Relaxed structures: amorphous SiO2/HfO2 with an oxide layer of 75% Yb and 25% P

Each slab has the added oxide between SiO2 below and HfO2 above. Learned potentials melted, quenched and relaxed it. DFT then relaxed only its middle, for up to 12 steps.

A slab (Hf24O110P2Si24Yb6), relaxed in r2SCAN:
166
Lattice="10.5 0 0 0 10.5 0 0 0 29" pbc="T T F"
O 8.124 0.929 5.045
O 9.106 3.44 5.246
O 7.974 6.078 5.189
O 0.269 1.223 5.317
O 7.489 8.835 5.263
O 5.513 0.102 5.359
Si 9.298 1.867 5.684
Si 7.098 10.354 5.707
O 2.879 0.58 5.858
Si 7.268 7.373 5.943
O 4.642 2.486 5.95
Si 8.251 4.642 5.968
O 5.643 7.14 5.983
O 1.047 9.253 6.122
Si 1.318 0.357 6.238
Si 4.408 0.924 6.242
O 6.774 4.021 6.168
O 4.247 4.987 6.205
O 2.831 7.26 6.302
Si 5.257 3.793 6.637
Si 4.265 6.544 6.625
Si 1.547 7.996 7.028
O 7.22 0.104 7.319
O 9.171 1.807 7.304
O 0.276 7.023 7.311
O 9.016 5.047 7.357
O 8.074 7.434 7.376
O 4.71 0.629 7.832
O 1.049 0.831 7.775
Si 9.333 6.546 7.931
O 5.75 8.758 8.136
O 5.366 3.629 8.249
O 4.401 6.579 8.247
O 2.059 8.61 8.436
Si 6.03 10.327 8.373
Si 10.263 1.562 8.456
O 2.837 3.448 8.809
O 0.293 2.971 8.995
Si 5.12 7.671 9.194
Si 4.329 3.453 9.445
O 9.509 6.668 9.532
O 9.382 0.843 9.648
Si 1.506 3.664 9.763
O 6.718 10.49 9.813
Si 2.489 8.953 9.941
O 1.193 5.227 10.062
O 4.87 2.117 10.205
O 6.268 7.178 10.226
O 3.946 8.221 10.168
O 2.928 10.49 10.482
Si 8.122 0.407 10.598
O 4.293 4.61 10.565
Si 10.263 5.772 10.688
O 9.339 4.494 10.937
O 1.385 8.471 10.957
O 1.65 2.901 11.211
O 7.381 1.683 11.395
Si 5.758 1.909 11.544
O 8.611 9.797 11.624
Si 6.451 7.11 11.847
Si 3.406 0.067 12.023
Yb 7.738 4.499 12.147
O 0.087 6.595 12.083
Si 4.529 4.599 12.19
O 7.988 6.731 12.229
O 4.853 0.769 12.325
O 5.85 3.37 12.263
O 5.821 5.675 12.318
Si 2.084 2.75 12.747
O 3.378 5.713 12.749
Yb 2.072 7.411 12.652
O 5.942 8.324 12.712
Yb 9.361 8.294 12.78
O 2.155 0.986 12.888
O 3.603 3.312 12.889
O 3.398 9.217 12.888
O 8.691 3.495 13.689
O 0.821 9.093 13.723
O 1.386 3.372 14.029
Si 1.418 0.015 14.216
Yb 5.048 9.001 14.383
Yb 2.85 4.864 14.654
O 1.935 6.745 14.781
O 0.208 0.832 14.889
O 4.912 4.958 14.924
O 6.659 10.076 14.952
P 8.276 3.627 15.111
O 9.066 8.081 15.089
O 2.72 10.459 15.196
O 7.125 2.475 15.286
O 7.71 4.98 15.462
O 4.666 2.109 15.906
O 6.088 7.646 15.872
O 9.416 3.266 16.039
Yb 0.486 7.551 16.021
Hf 7.669 9.009 16.136
Hf 5.913 5.696 16.323
P 6.077 2.262 16.453
Hf 10.094 1.479 16.673
Hf 3.215 0.936 16.926
O 8.786 0.033 17.051
O 6.398 1.041 17.282
O 6.298 3.56 17.291
O 1.383 1.462 17.378
O 0.458 5.969 17.45
O 4.307 5.668 17.5
O 0.687 9.072 17.459
O 3.959 9.75 17.56
O 7.345 5.81 18.281
O 7.403 8.853 18.292
O 8.8 2.239 18.382
O 3.781 2.076 18.529
Hf 7.719 0.484 18.859
Hf 7.64 3.801 18.98
Hf 0.444 5.75 19.324
O 2.627 7.461 19.277
Hf 4.045 9.036 19.339
Hf 0.502 9.098 19.326
Hf 3.949 5.908 19.354
Hf 7.511 7.312 19.486
O 9.74 7.449 19.547
O 6.686 2.159 19.585
O 5.412 7.448 19.608
O 5.537 4.378 19.949
O 9.302 4.684 19.875
O 2.254 4.866 19.913
O 9.35 10.145 19.862
O 5.599 10.348 19.936
Hf 4.804 2.239 20.038
O 2.297 9.942 19.957
O 0.53 0.923 21.556
O 4.03 0.93 21.552
O 7.53 0.93 21.555
O 0.534 6.173 21.56
O 4.031 6.181 21.557
O 7.53 6.182 21.56
O 7.534 3.656 21.748
O 0.531 8.897 21.741
O 0.532 3.647 21.75
O 4.031 3.655 21.753
O 4.032 8.903 21.755
O 7.53 8.904 21.753
Hf 2.281 4.768 22.042
Hf 5.782 4.772 22.038
Hf 9.285 4.77 22.041
Hf 2.28 10.017 22.034
Hf 5.78 10.02 22.04
Hf 9.282 10.019 22.035
Hf 0.53 2.179 23.141
Hf 4.03 2.182 23.138
Hf 7.531 2.186 23.137
Hf 0.531 7.434 23.139
Hf 4.03 7.432 23.144
Hf 7.53 7.435 23.144
O 2.28 0.887 23.506
O 5.778 0.892 23.509
O 9.28 0.889 23.508
O 2.284 6.14 23.514
O 5.779 6.141 23.512
O 9.281 6.141 23.513
O 2.279 3.329 23.57
O 5.783 3.332 23.563
O 9.281 3.331 23.567
O 2.276 8.582 23.565
O 5.781 8.583 23.572
O 9.285 8.584 23.564

A slab (Hf24O110P2Si24Yb6), relaxed in r2SCAN:
166
Lattice="10.5 0 0 0 10.5 0 0 0 29" pbc="T T F"
O 7.371 4.934 5.13
O 4.651 5.591 5.102
O 2.756 3.813 5.338
O 6.246 7.569 5.317
O 1.428 1.684 5.378
O 9.384 2.866 5.372
O 9.777 0.232 5.642
Si 6.162 5.963 5.619
O 4.251 1.66 5.804
Si 10.389 1.69 5.946
Si 3.29 5.213 5.921
O 2.093 6.323 5.933
O 6.211 10.37 5.943
Si 2.782 2.344 6.026
O 6.855 2.518 5.982
Si 8.045 3.649 5.959
O 8.3 8.687 6.09
O 0.492 8.458 6.28
Si 6.706 8.83 6.263
Si 5.757 1.38 6.417
Si 9.676 9.382 6.526
Si 1.117 7.121 6.972
O 6.214 5.723 7.225
O 8.59 4.231 7.398
O 3.717 4.89 7.451
O 10.267 6.33 7.458
O 10.495 1.789 7.577
O 2.528 2.356 7.645
O 6.161 8.542 7.76
O 5.701 1.542 8.03
O 9.468 9.701 8.096
Si 9.78 4.975 8.224
O 2.06 7.514 8.243
O 0.676 4.146 8.262
Si 5.046 5.304 8.257
Si 1.121 2.605 8.419
O 3.839 9.163 8.889
Si 5.208 8.271 9.004
O 5.464 4.016 9.116
O 4.835 6.675 9.132
Si 5.635 2.428 9.377
Si 2.409 8.569 9.391
Si 9.988 9.384 9.578
O 1.122 9.525 9.587
O 9.219 5.377 9.713
O 1.261 2.018 9.906
O 9.503 7.927 10.089
O 4.373 1.819 10.165
O 5.975 8.772 10.337
O 6.904 2.293 10.399
O 9.354 10.499 10.542
Si 8.899 6.579 10.784
O 2.719 7.938 10.871
O 7.271 6.683 11.057
Si 1.329 2.343 11.5
Si 4.139 1.299 11.668
O 0.875 3.848 11.669
Si 6.425 7.966 11.674
O 3.847 10.212 11.663
Si 6.96 2.21 12.025
Si 9.489 0.383 12.097
O 2.803 2.061 12.147
Si 3.503 8.693 12.066
O 0.371 1.262 12.308
O 9.588 6.422 12.271
O 8.17 1.236 12.476
O 5.488 1.657 12.538
O 4.904 7.867 12.469
O 7.213 3.67 12.697
O 7.328 8.654 12.763
O 9.842 9.612 13.04
Yb 0.233 4.89 13.276
O 2.698 8.69 13.466
Yb 8.784 7.893 14.012
Si 7.631 4.251 14.17
Yb 1.03 9.999 14.339
O 1.438 3.356 14.436
O 9.193 3.823 14.399
O 7.605 5.901 14.389
Hf 4.455 8.283 14.774
O 2.364 1.062 14.911
O 4.433 6.186 14.871
O 4.869 10.167 14.933
P 2.289 2.49 15.34
O 6.529 3.829 15.287
O 0.506 5.663 15.318
O 0.269 8.286 15.251
O 9.988 0.739 15.44
O 7.519 1.266 15.452
O 3.728 3.013 15.625
O 8.232 9.346 15.556
Yb 5.426 1.444 15.819
O 6.111 7.831 15.837
P 8.604 0.302 15.871
Hf 5.994 5.799 15.88
Yb 10.351 3.859 16.227
O 3.057 8.247 16.275
Hf 1.298 7.091 16.426
O 1.654 2.71 16.766
O 8.509 0.251 17.434
O 2.175 5.332 17.483
O 5.023 5.114 17.555
Yb 6.939 8.775 17.587
O 5.388 10.382 17.643
O 2.15 0.064 17.721
Hf 3.479 3.726 17.722
O 9.026 4.455 17.745
O 7.233 6.572 17.817
O 5.037 2.402 17.871
O 0.124 6.864 18.016
Hf 3.559 9.219 18.087
O 5.172 7.937 18.726
O 2.375 7.848 18.873
O 10.211 2.032 19.029
Hf 8.896 6.551 18.983
O 8.654 8.486 18.956
O 2.683 2.796 19.226
Hf 5.545 6.096 19.21
Hf 1.671 1.118 19.271
Hf 5.559 1.098 19.284
O 7.456 2.097 19.306
Hf 1.781 6.079 19.32
Hf 8.901 0.246 19.351
Hf 8.856 3.459 19.398
O 3.705 0.037 19.787
O 3.673 5.264 19.761
O 6.992 10.204 19.844
O 7.327 5.08 19.862
O 10.465 5.073 19.875
O 0.228 10.21 19.905
O 1.893 1.096 21.464
O 5.388 1.095 21.458
O 8.897 1.098 21.456
O 1.894 6.345 21.46
O 5.391 6.346 21.46
O 8.895 6.348 21.458
O 5.389 3.824 21.649
O 1.892 3.823 21.654
O 8.891 3.826 21.651
O 1.894 9.071 21.652
O 5.39 9.074 21.656
O 8.893 9.078 21.652
Hf 0.141 4.942 21.943
Hf 3.64 4.943 21.945
Hf 7.14 4.943 21.943
Hf 0.145 10.194 21.945
Hf 3.641 10.192 21.949
Hf 7.141 10.191 21.943
Hf 1.891 2.358 23.045
Hf 5.389 2.357 23.039
Hf 8.891 2.356 23.038
Hf 1.892 7.607 23.043
Hf 5.391 7.606 23.044
Hf 8.893 7.609 23.04
O 0.142 1.068 23.415
O 3.642 1.069 23.418
O 7.142 1.068 23.409
O 0.142 6.319 23.412
O 3.641 6.318 23.415
O 7.143 6.318 23.412
O 0.139 3.509 23.469
O 3.641 3.51 23.471
O 7.138 3.507 23.465
O 0.142 8.761 23.47
O 3.64 8.759 23.476
O 7.142 8.759 23.469

A slab (Hf24O110P2Si24Yb6), relaxed in r2SCAN:
166
Lattice="10.5 0 0 0 10.5 0 0 0 30" pbc="T T F"
O 0.847 8.879 5.407
O 0.932 1.259 5.622
O 0.265 6.257 5.734
O 2.784 7.264 5.749
Si 1.23 7.497 6.177
O 1.045 3.868 6.327
Si 0.783 10.255 6.258
O 8.918 4.305 6.396
O 5.348 8.243 6.359
O 4.71 5.647 6.487
Si 10.377 4.962 6.64
Si 4.135 7.156 6.606
Si 1.398 2.364 6.751
O 9.794 10.191 6.854
O 8.168 1.87 6.977
O 4.761 0.127 7.143
O 2.973 2.084 7.053
O 6.418 3.913 7.174
O 2.071 10.156 7.276
Si 7.937 3.423 7.351
Si 5.804 9.42 7.427
O 7.31 9.97 7.359
Si 8.584 0.428 7.601
Si 3.33 0.616 7.682
Si 5.347 4.935 7.802
O 1.03 7.616 7.806
O 0.608 2.029 8.132
O 10.328 5.417 8.203
O 3.703 7.353 8.165
O 4.253 4.157 8.711
O 5.888 6.121 8.824
O 8.192 3.64 8.924
O 5.713 8.797 8.931
Si 0.256 6.779 8.971
O 9.165 0.664 9.123
Si 4.938 7.411 9.221
O 3.46 0.611 9.29
Si 10.429 1.616 9.551
O 1.488 6.83 10.034
O 9.506 7.058 10.024
O 1.144 0.91 10.329
Si 3.767 3.93 10.285
O 2.24 4.463 10.408
O 9.901 2.798 10.529
Si 8.414 3.481 10.495
Si 2.731 1.061 10.612
O 4.6 7.355 10.792
O 3.562 2.436 10.9
O 7.278 2.526 11.135
O 8.361 4.949 11.209
Si 1.69 5.751 11.206
O 4.702 4.796 11.332
Si 9.344 6.211 11.437
O 3.071 10.401 11.758
O 0.256 5.534 11.892
Si 4.369 6.269 11.976
O 2.772 6.237 12.302
Si 7.263 1.927 12.666
O 8.931 7.177 12.696
O 1.486 1.42 12.807
O 6.15 0.702 12.864
O 8.722 1.317 12.939
P 2.472 0.335 13.137
O 5.137 6.725 13.34
O 6.847 3.118 13.661
O 3.706 0.797 13.934
O 1.726 9.714 13.87
Yb 10.269 0.752 14.067
Si 5.271 0.311 14.156
Si 9.245 7.356 14.284
O 5.165 9.193 14.405
Si 4.746 7.637 14.666
O 9.498 8.986 14.697
O 0.146 6.624 14.822
O 3.161 7.324 14.944
O 1.391 1.728 15.237
O 8.241 6.562 15.285
O 5.766 1.122 15.475
Yb 1.374 8.267 15.593
Yb 6.595 3.25 15.65
O 9.035 1.158 15.868
O 5.287 7.102 16.112
O 8.728 3.714 16.424
P 1.812 1.075 16.509
Hf 9.651 5.611 16.485
O 3.264 0.741 16.742
Yb 3.438 5.89 16.652
Hf 9.034 9.605 16.729
O 0.962 10.225 16.683
O 5.082 4.276 16.774
O 0.923 4.801 17.033
O 9.985 7.827 17.132
Si 8.729 2.1 17.24
O 7.197 9.331 17.174
O 2.05 7.355 17.42
Yb 5.355 0.668 17.558
O 1.258 1.984 17.645
O 7.099 2.172 17.593
O 9.157 0.558 18.135
Yb 6.123 7.694 18.078
O 7.011 5.736 18.57
O 9.659 5.782 18.597
O 4.35 5.984 18.618
O 4.79 9.341 18.575
O 4.645 2.384 18.746
O 9.457 2.756 18.663
Hf 5.571 4.277 18.767
Hf 0.525 4.1 18.936
Hf 0.644 7.454 18.931
Hf 0.544 0.811 19.169
O 10.436 9.346 19.263
O 2.399 0.346 19.704
O 1.566 5.615 19.675
O 7.527 7.92 19.808
O 1.532 2.733 19.98
O 2.278 7.973 20.077
O 7.075 3.922 20.243
Hf 8.351 5.9 20.169
Hf 3.729 9.395 20.235
O 7.412 0.581 20.268
Hf 3.429 2.194 20.292
Hf 8.62 9.48 20.309
Hf 8.269 2.361 20.383
Hf 3.338 6.183 20.354
O 4.279 4.216 20.593
O 9.702 4.224 20.717
O 9.821 7.421 20.749
O 9.903 0.861 20.817
O 4.701 7.634 20.824
O 4.603 0.648 20.873
O 3.387 2.421 22.408
O 8.634 2.419 22.404
O 3.382 5.912 22.41
O 8.631 5.912 22.411
O 3.385 9.411 22.411
O 8.634 9.409 22.41
O 0.66 2.415 22.604
O 5.911 2.414 22.6
O 0.657 5.914 22.613
O 5.909 5.913 22.607
O 0.66 9.412 22.607
O 5.91 9.412 22.604
Hf 4.798 0.664 22.893
Hf 10.048 0.664 22.891
Hf 4.794 4.163 22.892
Hf 10.045 4.163 22.897
Hf 4.795 7.661 22.894
Hf 10.045 7.663 22.9
Hf 2.132 2.414 23.992
Hf 7.382 2.414 23.988
Hf 2.131 5.912 23.996
Hf 7.38 5.912 23.995
Hf 2.131 9.412 23.995
Hf 7.38 9.412 23.992
O 0.985 0.664 24.418
O 3.425 0.665 24.363
O 6.235 0.665 24.418
O 8.674 0.666 24.358
O 0.982 4.162 24.424
O 3.423 4.163 24.366
O 6.232 4.162 24.417
O 8.674 4.162 24.368
O 0.982 7.665 24.427
O 3.422 7.662 24.365
O 6.232 7.664 24.42
O 8.672 7.663 24.37
